Relaxed structures: Fm-3m Cu(110) on P6/mmm TiB2(10-11)

4 cells of Cu(110) on 3 of TiB2(10-11), with [1-1-2] along [2-1-1-3]; the film is strained by +3.8% and +0.7% in the plane and −1.3% along its normal. The learned potential PET-MAD placed the film on the substrate, for up to three pairs of terminations. DFT then relaxed up to 6 Å on each side of the interface, with the rest of the substrate held and the rest of the film rigid, and the same atoms of each slab alone.

The interface (B36Cu40Ti18), relaxed in r2SCAN+rVV10:
94
Lattice="1.5132 4.151 0 -7.5661 4.151 0 0 0 38.4" pbc="T T F"
B -3.024 1.766 7.63
B 0.002 1.766 7.63
B -4.538 5.918 7.63
Ti -6.052 4.227 7.933
Ti -3.026 4.227 7.933
Ti 0.001 4.227 7.933
B -1.512 2.393 8.092
B -6.051 6.544 8.092
B -3.025 6.544 8.092
B -4.539 3.48 9.571
B -1.513 3.48 9.571
B -6.052 7.631 9.571
Ti -3.026 1.687 9.936
Ti 0 1.687 9.936
Ti -4.539 5.838 9.936
B -6.053 4.04 10.241
B -3.027 4.04 10.241
B 0 4.04 10.241
B -1.513 0.982 11.615
B -6.053 5.133 11.615
B -3.026 5.133 11.615
Ti -4.54 3.337 11.938
Ti -1.513 3.337 11.938
Ti -6.053 7.488 11.938
B 0 1.538 12.277
B -4.54 5.689 12.277
B -1.513 5.689 12.277
B -3.026 2.641 13.632
B 0 2.641 13.632
B -4.54 6.792 13.632
Ti -1.515 0.837 13.969
Ti -6.049 4.989 13.971
Ti -3.028 4.989 13.969
B -4.541 3.195 14.3
B -1.515 3.195 14.302
B -6.051 7.343 14.299
B 0.002 0.139 15.655
B -4.536 4.289 15.669
B -1.521 4.292 15.674
Ti -3.034 2.494 15.993
Ti 0.005 2.496 16
Ti -4.534 6.646 16.026
B -6.05 4.844 16.331
B 0.001 4.84 16.326
B -3.031 4.85 16.352
B -1.506 1.819 17.647
B -6.048 5.968 17.672
B -3.033 5.946 17.774
Ti -7.56 4.148 17.978
Ti -4.554 4.141 17.989
Ti -1.524 4.155 18.034
B -3.014 2.392 18.256
B 0.001 2.381 18.328
B -4.533 6.507 18.448
Cu -1.606 1.698 19.703
Cu -6.094 5.683 19.7
Cu -3.833 2.485 20.112
Cu 0.157 3.468 20.122
Cu -3.971 4.996 20.486
Cu -4.637 7.52 20.521
Cu -1.994 3.804 21.1
Cu -0.138 1.062 21.367
Cu -2.516 1.534 22.185
Cu -5.54 5.648 22.221
Cu -4.226 3.431 22.318
Cu 0.293 3.357 22.452
Cu -6.456 3.572 23.433
Cu -3.385 5.543 23.446
Cu -1.921 3.53 23.559
Cu -0.444 1.384 23.665
Cu -5.665 5.615 24.717
Cu -1.188 5.598 24.75
Cu -4.217 3.507 24.761
Cu 0.342 3.492 24.839
Cu -0.415 1.442 26.024
Cu -1.928 3.518 26.024
Cu -3.441 5.593 26.024
Cu -4.954 7.669 26.024
Cu -4.198 3.518 27.246
Cu 0.342 3.518 27.246
Cu -5.711 5.593 27.246
Cu -1.171 5.593 27.246
Cu -0.413 1.44 28.458
Cu -1.927 3.516 28.458
Cu -3.44 5.591 28.458
Cu -4.953 7.667 28.458
Cu -4.199 3.514 29.754
Cu 0.341 3.514 29.754
Cu -5.712 5.589 29.754
Cu -1.173 5.589 29.754
Cu -0.418 1.439 30.846
Cu -1.931 3.514 30.846
Cu -3.444 5.59 30.846
Cu -4.957 7.665 30.846

The strained slab of Fm-3m Cu(110) alone (Cu40), relaxed in r2SCAN+rVV10:
40
Lattice="1.5132 4.151 0 -7.5661 4.151 0 0 0 24" pbc="T T F"
Cu -4.175 3.499 6.511
Cu 0.365 3.499 6.511
Cu -5.688 5.575 6.511
Cu -1.149 5.575 6.511
Cu -0.391 1.423 7.596
Cu -1.905 3.499 7.596
Cu -3.418 5.574 7.596
Cu -4.931 7.65 7.596
Cu -4.174 3.499 8.908
Cu 0.366 3.499 8.908
Cu -5.687 5.574 8.908
Cu -1.147 5.574 8.908
Cu -0.39 1.423 10.121
Cu -1.904 3.499 10.121
Cu -3.417 5.574 10.121
Cu -4.93 7.65 10.121
Cu -4.174 3.499 11.361
Cu 0.366 3.499 11.361
Cu -5.687 5.575 11.361
Cu -1.147 5.575 11.361
Cu -0.391 1.424 12.614
Cu -1.904 3.499 12.614
Cu -3.417 5.575 12.614
Cu -4.93 7.65 12.614
Cu -4.174 3.499 13.837
Cu 0.365 3.499 13.837
Cu -5.687 5.575 13.837
Cu -1.148 5.575 13.837
Cu -0.39 1.422 15.048
Cu -1.903 3.497 15.048
Cu -3.416 5.573 15.048
Cu -4.929 7.648 15.048
Cu -4.175 3.495 16.345
Cu 0.364 3.495 16.345
Cu -5.688 5.571 16.345
Cu -1.149 5.571 16.345
Cu -0.394 1.42 17.437
Cu -1.907 3.496 17.437
Cu -3.42 5.571 17.437
Cu -4.934 7.647 17.437
